Relaxed structures from a DFT study of Al(hfac)(CH3)2 adsorbed on Rh(111)

They can include metastable forms and reference structures, such as a clean host or a free molecule. Learned potentials proposed many of the starting structures, and made any amorphous part.

A slab (AlC7F6H7O2Rh100), relaxed in rev-vdW-DF2 with the first 50 atoms held:
123
Lattice="13.4753 0 0 -6.7377 11.67 0 0 0 25" pbc="T T F"
Rh 0 1.556 6
Rh 2.695 1.556 6
Rh 5.39 1.556 6
Rh 8.085 1.556 6
Rh 10.78 1.556 6
Rh -1.347 3.89 6
Rh 1.348 3.89 6
Rh 4.043 3.89 6
Rh 6.738 3.89 6
Rh 9.433 3.89 6
Rh -2.695 6.224 6
Rh 0 6.224 6
Rh 2.695 6.224 6
Rh 5.39 6.224 6
Rh 8.085 6.224 6
Rh -4.043 8.558 6
Rh -1.347 8.558 6
Rh 1.348 8.558 6
Rh 4.043 8.558 6
Rh 6.738 8.558 6
Rh -5.39 10.892 6
Rh -2.695 10.892 6
Rh 0 10.892 6
Rh 2.695 10.892 6
Rh 5.39 10.892 6
Rh 1.348 0.778 8.2
Rh 4.043 0.778 8.2
Rh 6.738 0.778 8.2
Rh 9.433 0.778 8.2
Rh 12.128 0.778 8.2
Rh 0 3.112 8.2
Rh 2.695 3.112 8.2
Rh 5.39 3.112 8.2
Rh 8.085 3.112 8.2
Rh 10.78 3.112 8.2
Rh -1.347 5.446 8.2
Rh 1.348 5.446 8.2
Rh 4.043 5.446 8.2
Rh 6.738 5.446 8.2
Rh 9.433 5.446 8.2
Rh -2.695 7.78 8.2
Rh 0 7.78 8.2
Rh 2.695 7.78 8.2
Rh 5.39 7.78 8.2
Rh 8.085 7.78 8.2
Rh -4.043 10.114 8.2
Rh -1.347 10.114 8.2
Rh 1.348 10.114 8.2
Rh 4.043 10.114 8.2
Rh 6.738 10.114 8.2
Rh 2.696 0 10.35
Rh 8.085 9.334 10.347
Rh 5.398 0.003 10.352
Rh 1.346 2.331 10.35
Rh 4.047 2.338 10.353
Rh 6.741 2.347 10.36
Rh 9.43 2.339 10.358
Rh 12.124 2.332 10.354
Rh -0.003 4.668 10.354
Rh 2.697 4.67 10.35
Rh 5.392 4.681 10.373
Rh 8.078 4.685 10.373
Rh 10.772 4.672 10.359
Rh -1.355 7.003 10.357
Rh 1.352 7.004 10.354
Rh 4.055 6.996 10.378
Rh 6.728 6.999 10.373
Rh 9.415 6.998 10.373
Rh -2.695 9.335 10.352
Rh 0.01 9.336 10.354
Rh 2.731 9.32 10.399
Rh 5.401 9.336 10.428
Rh 1.36 11.666 10.36
Rh 4.056 11.661 10.381
Rh 6.73 11.664 10.372
Rh 5.395 1.548 12.526
Rh 0.008 1.577 12.514
Rh 2.701 1.555 12.523
Rh 8.085 1.555 12.529
Rh 10.767 1.585 12.52
Rh -1.352 3.896 12.524
Rh 1.334 3.878 12.517
Rh 4.025 3.853 12.519
Rh 6.739 3.863 12.52
Rh 9.429 3.904 12.529
Rh -2.698 6.222 12.525
Rh -0.019 6.224 12.521
Rh 2.639 6.2 12.506
Rh -3.995 8.586 12.509
Rh -1.336 8.563 12.521
Rh 1.333 8.559 12.526
Rh 6.807 8.604 12.518
Rh -5.352 10.923 12.508
Rh -2.676 10.904 12.522
Rh 0.005 10.895 12.525
Rh 2.679 10.898 12.528
Rh 4.025 8.536 12.609
Rh 5.333 6.154 12.712
Rh 8.069 6.279 12.672
Rh 5.396 10.886 12.672
H 11.995 0.314 14.291
C 7.447 6.929 14.605
O 7.241 8.327 14.593
C 6.201 6.144 14.693
C 4.853 6.675 14.704
O 4.531 8.023 14.723
C 5.448 11.121 15.012
H 6.315 5.136 15.102
F 2.56 6.182 15.234
Al 5.8 9.173 15.397
F 4.012 4.553 15.463
F -3.817 7.239 15.478
C 3.849 5.896 15.555
H 4.539 11.185 15.638
H 6.307 11.525 15.579
F 8.771 5.239 15.656
C 8.499 6.567 15.659
F 4.004 6.227 16.86
F 8.064 6.874 16.912
C 5.884 9.03 17.344
H 5.868 7.991 17.7
H 6.799 9.497 17.742
H 5.026 9.548 17.801

A slab (AlC7F6H7O2Rh100), relaxed in rev-vdW-DF2 with the first 50 atoms held:
123
Lattice="13.4753 0 0 -6.7377 11.67 0 0 0 25" pbc="T T F"
Rh 0 1.556 6
Rh 2.695 1.556 6
Rh 5.39 1.556 6
Rh 8.085 1.556 6
Rh 10.78 1.556 6
Rh -1.347 3.89 6
Rh 1.348 3.89 6
Rh 4.043 3.89 6
Rh 6.738 3.89 6
Rh 9.433 3.89 6
Rh -2.695 6.224 6
Rh 0 6.224 6
Rh 2.695 6.224 6
Rh 5.39 6.224 6
Rh 8.085 6.224 6
Rh -4.043 8.558 6
Rh -1.347 8.558 6
Rh 1.348 8.558 6
Rh 4.043 8.558 6
Rh 6.738 8.558 6
Rh -5.39 10.892 6
Rh -2.695 10.892 6
Rh 0 10.892 6
Rh 2.695 10.892 6
Rh 5.39 10.892 6
Rh 1.348 0.778 8.2
Rh 4.043 0.778 8.2
Rh 6.738 0.778 8.2
Rh 9.433 0.778 8.2
Rh 12.128 0.778 8.2
Rh 0 3.112 8.2
Rh 2.695 3.112 8.2
Rh 5.39 3.112 8.2
Rh 8.085 3.112 8.2
Rh 10.78 3.112 8.2
Rh -1.347 5.446 8.2
Rh 1.348 5.446 8.2
Rh 4.043 5.446 8.2
Rh 6.738 5.446 8.2
Rh 9.433 5.446 8.2
Rh -2.695 7.78 8.2
Rh 0 7.78 8.2
Rh 2.695 7.78 8.2
Rh 5.39 7.78 8.2
Rh 8.085 7.78 8.2
Rh -4.043 10.114 8.2
Rh -1.347 10.114 8.2
Rh 1.348 10.114 8.2
Rh 4.043 10.114 8.2
Rh 6.738 10.114 8.2
Rh 8.078 0.002 10.352
Rh 10.778 -0.001 10.35
Rh -1.346 2.333 10.353
Rh 1.351 2.333 10.355
Rh 4.047 2.341 10.358
Rh 6.736 2.346 10.358
Rh 9.429 2.337 10.353
Rh -2.697 4.67 10.351
Rh 0.004 4.67 10.354
Rh 2.703 4.672 10.358
Rh 5.397 4.683 10.368
Rh 8.083 4.677 10.371
Rh -1.352 7.003 10.354
Rh 1.355 7.004 10.357
Rh 4.061 6.996 10.372
Rh 6.748 6.996 10.375
Rh 9.417 6.995 10.384
Rh -2.731 9.317 10.401
Rh -0.009 9.335 10.353
Rh 2.697 9.334 10.356
Rh 5.395 9.329 10.356
Rh 8.071 9.323 10.418
Rh -6.732 11.664 10.365
Rh -4.049 11.664 10.367
Rh -1.358 11.665 10.355
Rh 8.085 1.546 12.525
Rh -0.003 1.58 12.515
Rh 2.713 1.583 12.522
Rh 5.392 1.554 12.528
Rh 10.778 1.555 12.524
Rh -1.332 3.882 12.515
Rh 1.354 3.895 12.525
Rh 4.049 3.902 12.531
Rh 6.734 3.856 12.517
Rh 9.45 3.854 12.512
Rh -2.642 6.213 12.505
Rh 0.02 6.224 12.521
Rh 2.699 6.221 12.523
Rh -1.332 8.561 12.526
Rh 1.339 8.563 12.522
Rh 4.005 8.582 12.512
Rh -2.673 10.901 12.526
Rh -0.001 10.894 12.524
Rh 2.68 10.902 12.523
Rh 5.355 10.918 12.504
Rh -4.036 8.538 12.626
Rh 6.682 8.604 12.559
Rh -5.38 10.937 12.577
Rh 8.139 6.157 12.708
Rh 5.408 6.273 12.661
H -4.761 10.829 14.415
C 6.002 6.855 14.618
C 7.248 6.065 14.688
C 8.59 6.615 14.723
O 6.21 8.245 14.663
H 6.879 11.215 14.666
O -4.593 7.961 14.798
H 7.139 5.042 15.062
C -5.657 10.844 15.125
F -2.581 6.118 15.199
F 9.46 4.466 15.384
F 3.756 7.095 15.43
C 9.611 5.808 15.529
F 4.675 5.105 15.575
C 4.922 6.439 15.627
Al 7.598 8.97 15.699
H -5.353 11.61 15.857
F 9.48 6.079 16.848
F 5.306 6.711 16.902
C 7.553 8.574 17.609
H 7.543 7.506 17.861
H -5.033 9.019 18.085
H 6.669 9.034 18.079

A slab (AlC7F6H7O2Rh100), relaxed in rev-vdW-DF2 with the first 50 atoms held:
123
Lattice="13.4753 0 0 -6.7377 11.67 0 0 0 25" pbc="T T F"
Rh 0 1.556 6
Rh 2.695 1.556 6
Rh 5.39 1.556 6
Rh 8.085 1.556 6
Rh 10.78 1.556 6
Rh -1.347 3.89 6
Rh 1.348 3.89 6
Rh 4.043 3.89 6
Rh 6.738 3.89 6
Rh 9.433 3.89 6
Rh -2.695 6.224 6
Rh 0 6.224 6
Rh 2.695 6.224 6
Rh 5.39 6.224 6
Rh 8.085 6.224 6
Rh -4.043 8.558 6
Rh -1.347 8.558 6
Rh 1.348 8.558 6
Rh 4.043 8.558 6
Rh 6.738 8.558 6
Rh -5.39 10.892 6
Rh -2.695 10.892 6
Rh 0 10.892 6
Rh 2.695 10.892 6
Rh 5.39 10.892 6
Rh 1.348 0.778 8.2
Rh 4.043 0.778 8.2
Rh 6.738 0.778 8.2
Rh 9.433 0.778 8.2
Rh 12.128 0.778 8.2
Rh 0 3.112 8.2
Rh 2.695 3.112 8.2
Rh 5.39 3.112 8.2
Rh 8.085 3.112 8.2
Rh 10.78 3.112 8.2
Rh -1.347 5.446 8.2
Rh 1.348 5.446 8.2
Rh 4.043 5.446 8.2
Rh 6.738 5.446 8.2
Rh 9.433 5.446 8.2
Rh -2.695 7.78 8.2
Rh 0 7.78 8.2
Rh 2.695 7.78 8.2
Rh 5.39 7.78 8.2
Rh 8.085 7.78 8.2
Rh -4.043 10.114 8.2
Rh -1.347 10.114 8.2
Rh 1.348 10.114 8.2
Rh 4.043 10.114 8.2
Rh 6.738 10.114 8.2
Rh -2.701 9.346 10.347
Rh -1.35 2.343 10.359
Rh 1.346 2.337 10.355
Rh 4.044 2.332 10.351
Rh 6.738 2.328 10.358
Rh 9.434 2.337 10.364
Rh -2.692 4.683 10.372
Rh -0.004 4.681 10.374
Rh 2.693 4.67 10.35
Rh 5.394 4.667 10.354
Rh 8.091 4.668 10.358
Rh -4.025 7 10.37
Rh -1.339 6.992 10.37
Rh 1.332 6.995 10.38
Rh 4.039 7.002 10.353
Rh 6.746 7.004 10.355
Rh -5.393 9.338 10.356
Rh -0.016 9.327 10.399
Rh 2.661 9.321 10.395
Rh 5.384 9.337 10.353
Rh -6.731 11.664 10.381
Rh -4.038 11.667 10.362
Rh -1.353 11.664 10.37
Rh 1.341 11.664 10.357
Rh 4.034 11.665 10.363
Rh -0.015 1.564 12.525
Rh 2.696 1.602 12.513
Rh 5.395 1.56 12.527
Rh 8.085 1.555 12.534
Rh 10.774 1.556 12.531
Rh -1.354 3.864 12.522
Rh 1.36 3.87 12.517
Rh 4.063 3.886 12.517
Rh 6.742 3.886 12.526
Rh 9.432 3.896 12.536
Rh 2.748 6.21 12.504
Rh 5.41 6.223 12.52
Rh 8.086 6.207 12.524
Rh -4.091 8.538 12.487
Rh -1.424 8.583 12.506
Rh 4.054 8.565 12.524
Rh 6.718 8.553 12.52
Rh 2.693 10.903 12.536
Rh 5.382 10.892 12.528
Rh 1.373 8.548 12.607
Rh -5.404 10.916 12.591
Rh -2.745 10.928 12.61
Rh -0.012 10.912 12.586
Rh 0.057 6.168 12.727
Rh -2.681 6.265 12.7
C -3.937 10.919 14.381
H -5.088 10.902 14.485
C -2.04 6.945 14.626
O -1.846 8.333 14.6
C -0.798 6.159 14.707
C 0.539 6.704 14.742
Al -0.337 9.426 14.721
O 0.865 8.038 14.789
H 3.088 0.162 14.926
H -3.619 10.011 14.916
H -0.912 5.149 15.111
F 2.832 6.202 15.263
F 1.379 4.577 15.492
C 1.544 5.919 15.585
F 9.252 7.293 15.556
C -3.058 6.625 15.723
F 10.143 5.303 15.792
H -1.163 11.319 16.235
C -0.339 10.593 16.284
H 0.603 11.155 16.36
F 1.388 6.251 16.89
F -2.567 6.997 16.941
H -0.459 9.984 17.195

A slab (AlC7F6H7O2Rh100), relaxed in rev-vdW-DF2 with the first 50 atoms held:
123
Lattice="13.4753 0 0 -6.7377 11.67 0 0 0 25" pbc="T T F"
Rh 0 1.556 6
Rh 2.695 1.556 6
Rh 5.39 1.556 6
Rh 8.085 1.556 6
Rh 10.78 1.556 6
Rh -1.347 3.89 6
Rh 1.348 3.89 6
Rh 4.043 3.89 6
Rh 6.738 3.89 6
Rh 9.433 3.89 6
Rh -2.695 6.224 6
Rh 0 6.224 6
Rh 2.695 6.224 6
Rh 5.39 6.224 6
Rh 8.085 6.224 6
Rh -4.043 8.558 6
Rh -1.347 8.558 6
Rh 1.348 8.558 6
Rh 4.043 8.558 6
Rh 6.738 8.558 6
Rh -5.39 10.892 6
Rh -2.695 10.892 6
Rh 0 10.892 6
Rh 2.695 10.892 6
Rh 5.39 10.892 6
Rh 1.348 0.778 8.2
Rh 4.043 0.778 8.2
Rh 6.738 0.778 8.2
Rh 9.433 0.778 8.2
Rh 12.128 0.778 8.2
Rh 0 3.112 8.2
Rh 2.695 3.112 8.2
Rh 5.39 3.112 8.2
Rh 8.085 3.112 8.2
Rh 10.78 3.112 8.2
Rh -1.347 5.446 8.2
Rh 1.348 5.446 8.2
Rh 4.043 5.446 8.2
Rh 6.738 5.446 8.2
Rh 9.433 5.446 8.2
Rh -2.695 7.78 8.2
Rh 0 7.78 8.2
Rh 2.695 7.78 8.2
Rh 5.39 7.78 8.2
Rh 8.085 7.78 8.2
Rh -4.043 10.114 8.2
Rh -1.347 10.114 8.2
Rh 1.348 10.114 8.2
Rh 4.043 10.114 8.2
Rh 6.738 10.114 8.2
Rh 9.434 2.333 10.343
Rh -2.695 4.678 10.348
Rh 2.693 4.662 10.348
Rh 8.087 4.673 10.349
Rh 6.742 7.007 10.35
Rh 5.398 9.337 10.348
Rh 1.342 11.666 10.349
Rh 4.047 11.666 10.349
Rh -1.337 2.328 10.353
Rh 1.359 2.319 10.372
Rh 4.027 2.315 10.382
Rh 6.728 2.329 10.353
Rh -0.002 4.671 10.354
Rh 5.387 4.663 10.351
Rh -4.039 7.028 10.371
Rh -1.352 7.021 10.378
Rh 1.341 7.003 10.352
Rh 4.042 7.001 10.351
Rh -5.365 9.344 10.407
Rh -0.021 9.331 10.38
Rh 2.687 9.334 10.356
Rh -2.696 9.352 10.403
Rh -6.718 11.667 10.366
Rh -4.033 11.662 10.446
Rh -1.355 11.668 10.364
Rh -0.028 1.569 12.509
Rh 5.418 1.589 12.518
Rh 8.102 1.57 12.507
Rh 10.771 1.559 12.52
Rh -1.352 3.881 12.515
Rh 1.33 3.919 12.511
Rh 4.059 3.916 12.515
Rh 6.748 3.897 12.52
Rh 9.432 3.878 12.513
Rh -2.7 6.176 12.504
Rh 0.016 6.218 12.519
Rh 2.699 6.225 12.519
Rh 5.383 6.219 12.521
Rh 8.067 6.198 12.519
Rh 1.36 8.541 12.521
Rh 4.032 8.549 12.521
Rh 6.708 8.516 12.51
Rh 0.059 10.894 12.498
Rh 2.704 10.892 12.514
Rh 5.345 10.894 12.508
Rh -4.049 8.524 12.596
Rh 2.689 1.643 12.704
Rh -5.503 10.842 12.664
Rh -2.559 10.916 12.734
Rh -1.357 8.528 12.769
Al 2.541 -0.001 14.48
O -3.671 8.232 14.589
C -2.364 8.153 14.774
C -1.478 9.28 14.784
C -6.062 10.692 14.829
H 6.324 10.839 14.759
C 2.465 2.124 14.881
C -2.013 10.668 14.862
H 1.517 2.676 14.952
H 3.319 2.8 15.017
F 0.306 11.409 15.065
H -0.49 9.111 15.224
H 7.647 9.676 15.175
F -2.598 5.814 15.293
F 5.472 1.24 15.391
C -0.97 11.588 15.529
F -0.619 6.702 15.608
C -1.951 6.954 15.643
O -3.173 10.845 15.626
H -5.823 11.374 15.69
H 2.504 1.516 15.825
F -2.277 7.212 16.932
F -0.913 11.34 16.856

A slab (AlC7F6H7O2Rh100), relaxed in rev-vdW-DF2 with the first 50 atoms held:
123
Lattice="13.4753 0 0 -6.7377 11.67 0 0 0 25" pbc="T T F"
Rh 0 1.556 6
Rh 2.695 1.556 6
Rh 5.39 1.556 6
Rh 8.085 1.556 6
Rh 10.78 1.556 6
Rh -1.347 3.89 6
Rh 1.348 3.89 6
Rh 4.043 3.89 6
Rh 6.738 3.89 6
Rh 9.433 3.89 6
Rh -2.695 6.224 6
Rh 0 6.224 6
Rh 2.695 6.224 6
Rh 5.39 6.224 6
Rh 8.085 6.224 6
Rh -4.043 8.558 6
Rh -1.347 8.558 6
Rh 1.348 8.558 6
Rh 4.043 8.558 6
Rh 6.738 8.558 6
Rh -5.39 10.892 6
Rh -2.695 10.892 6
Rh 0 10.892 6
Rh 2.695 10.892 6
Rh 5.39 10.892 6
Rh 1.348 0.778 8.2
Rh 4.043 0.778 8.2
Rh 6.738 0.778 8.2
Rh 9.433 0.778 8.2
Rh 12.128 0.778 8.2
Rh 0 3.112 8.2
Rh 2.695 3.112 8.2
Rh 5.39 3.112 8.2
Rh 8.085 3.112 8.2
Rh 10.78 3.112 8.2
Rh -1.347 5.446 8.2
Rh 1.348 5.446 8.2
Rh 4.043 5.446 8.2
Rh 6.738 5.446 8.2
Rh 9.433 5.446 8.2
Rh -2.695 7.78 8.2
Rh 0 7.78 8.2
Rh 2.695 7.78 8.2
Rh 5.39 7.78 8.2
Rh 8.085 7.78 8.2
Rh -4.043 10.114 8.2
Rh -1.347 10.114 8.2
Rh 1.348 10.114 8.2
Rh 4.043 10.114 8.2
Rh 6.738 10.114 8.2
Rh 6.74 6.99 10.328
Rh 8.092 0.006 10.358
Rh 1.33 2.322 10.389
Rh 4.035 2.327 10.352
Rh 6.742 2.344 10.354
Rh 9.437 2.34 10.359
Rh 12.126 2.332 10.352
Rh -2.701 4.676 10.358
Rh -0.002 4.666 10.354
Rh 2.689 4.666 10.358
Rh 5.388 4.672 10.352
Rh 8.083 4.688 10.375
Rh -1.354 7.007 10.358
Rh 1.348 7.005 10.354
Rh 4.047 7.014 10.362
Rh 9.423 7.012 10.382
Rh -2.711 9.329 10.383
Rh -0.003 9.339 10.356
Rh 2.7 9.343 10.351
Rh 8.08 9.319 10.384
Rh 5.394 9.352 10.395
Rh -4.061 11.654 10.379
Rh -1.351 11.667 10.352
Rh 4.057 11.663 10.367
Rh 6.741 11.655 10.402
Rh 2.716 1.57 12.525
Rh 5.401 1.568 12.522
Rh 8.081 1.564 12.524
Rh 10.735 1.577 12.504
Rh -1.35 3.916 12.518
Rh 1.353 3.907 12.527
Rh 4.038 3.881 12.52
Rh 6.736 3.889 12.524
Rh 9.427 3.901 12.527
Rh -2.668 6.212 12.521
Rh 0.014 6.228 12.525
Rh 2.692 6.234 12.526
Rh 5.359 6.186 12.508
Rh 6.68 8.494 12.495
Rh -1.313 8.56 12.524
Rh 1.354 8.561 12.526
Rh 4.016 8.587 12.541
Rh -2.649 10.925 12.514
Rh 0.021 10.903 12.522
Rh 2.695 10.889 12.531
Rh 0.016 1.585 12.579
Rh 8.083 6.24 12.646
Rh -5.353 10.87 12.59
Rh -3.964 8.583 12.742
Rh 5.424 10.94 12.78
H -0.427 1.677 14.343
C 12.62 0.579 14.432
C 7.819 7.029 14.592
O 6.662 7.811 14.559
C -4.402 7.793 14.706
C -4.301 9.231 14.763
Al 6.331 9.613 14.829
O -5.352 10.115 14.794
H 11.657 0.785 14.928
H -3.552 7.238 15.113
H 13.328 0.2 15.189
F -2.82 11.051 15.291
F 6.551 5.195 15.488
F -2.039 9.021 15.557
C -3.159 9.778 15.621
F 8.729 5.128 15.726
C 7.655 5.951 15.668
H 4.462 9.043 16.44
C 5.337 9.708 16.507
H 4.98 10.711 16.776
F 7.536 6.535 16.896
F -3.552 9.805 16.92
H 5.973 9.334 17.325

A slab (AlC7F6H7O2Rh100), relaxed in rev-vdW-DF2 with the first 50 atoms held:
123
Lattice="13.4753 0 0 -6.7377 11.67 0 0 0 25" pbc="T T F"
Rh 0 1.556 6
Rh 2.695 1.556 6
Rh 5.39 1.556 6
Rh 8.085 1.556 6
Rh 10.78 1.556 6
Rh -1.347 3.89 6
Rh 1.348 3.89 6
Rh 4.043 3.89 6
Rh 6.738 3.89 6
Rh 9.433 3.89 6
Rh -2.695 6.224 6
Rh 0 6.224 6
Rh 2.695 6.224 6
Rh 5.39 6.224 6
Rh 8.085 6.224 6
Rh -4.043 8.558 6
Rh -1.347 8.558 6
Rh 1.348 8.558 6
Rh 4.043 8.558 6
Rh 6.738 8.558 6
Rh -5.39 10.892 6
Rh -2.695 10.892 6
Rh 0 10.892 6
Rh 2.695 10.892 6
Rh 5.39 10.892 6
Rh 1.348 0.778 8.2
Rh 4.043 0.778 8.2
Rh 6.738 0.778 8.2
Rh 9.433 0.778 8.2
Rh 12.128 0.778 8.2
Rh 0 3.112 8.2
Rh 2.695 3.112 8.2
Rh 5.39 3.112 8.2
Rh 8.085 3.112 8.2
Rh 10.78 3.112 8.2
Rh -1.347 5.446 8.2
Rh 1.348 5.446 8.2
Rh 4.043 5.446 8.2
Rh 6.738 5.446 8.2
Rh 9.433 5.446 8.2
Rh -2.695 7.78 8.2
Rh 0 7.78 8.2
Rh 2.695 7.78 8.2
Rh 5.39 7.78 8.2
Rh 8.085 7.78 8.2
Rh -4.043 10.114 8.2
Rh -1.347 10.114 8.2
Rh 1.348 10.114 8.2
Rh 4.043 10.114 8.2
Rh 6.738 10.114 8.2
Rh 0.005 9.343 10.337
Rh 8.079 -0.001 10.357
Rh 10.788 0.003 10.355
Rh -1.347 2.345 10.356
Rh 1.347 2.338 10.358
Rh 4.042 2.333 10.353
Rh 6.733 2.328 10.356
Rh 9.432 2.337 10.357
Rh -2.696 4.684 10.377
Rh -0.007 4.678 10.363
Rh 2.689 4.672 10.357
Rh 5.389 4.668 10.354
Rh 8.086 4.67 10.353
Rh -4.029 7.001 10.383
Rh -1.357 6.992 10.361
Rh 1.332 6.998 10.372
Rh 4.038 7.004 10.356
Rh 6.745 7.005 10.355
Rh -5.357 9.331 10.406
Rh -2.679 9.332 10.41
Rh 2.694 9.335 10.355
Rh 5.402 9.337 10.355
Rh -6.722 11.663 10.372
Rh -4.032 11.667 10.357
Rh -1.368 11.657 10.394
Rh -0.013 1.574 12.52
Rh 2.705 1.609 12.51
Rh 5.385 1.563 12.537
Rh 8.084 1.556 12.527
Rh 10.779 1.551 12.526
Rh -1.349 3.867 12.517
Rh 1.346 3.906 12.526
Rh 4.044 3.9 12.523
Rh 6.724 3.876 12.522
Rh 9.414 3.861 12.526
Rh 2.702 6.224 12.523
Rh 5.379 6.225 12.522
Rh 8.038 6.198 12.514
Rh 6.721 8.55 12.526
Rh -1.26 8.58 12.494
Rh 1.398 8.589 12.511
Rh 4.056 8.564 12.522
Rh 0.008 10.925 12.533
Rh 2.706 10.905 12.523
Rh 5.388 10.895 12.524
Rh 0.003 6.244 12.644
Rh -4.048 8.519 12.59
Rh -5.396 10.914 12.576
Rh -2.744 6.17 12.736
Rh -2.729 10.902 12.783
C -4.103 11.118 14.439
H -5.273 11.272 14.356
O -0.643 8.259 14.546
C -0.543 6.864 14.584
C -1.832 6.157 14.695
C -3.129 6.784 14.755
O -3.369 8.137 14.775
Al -2.042 9.449 14.825
H 2.925 0.391 14.93
H -1.772 5.147 15.11
H -4.118 10.317 15.2
F 8.031 6.41 15.289
F 1.673 7.054 15.491
F 9.403 4.724 15.561
C 9.304 6.073 15.619
F 0.644 5.134 15.733
C 0.466 6.476 15.669
C -1.632 10.331 16.519
H -0.571 10.625 16.517
H -2.232 11.227 16.727
F 9.478 6.434 16.916
F 0.013 6.877 16.892
H -1.774 9.618 17.347
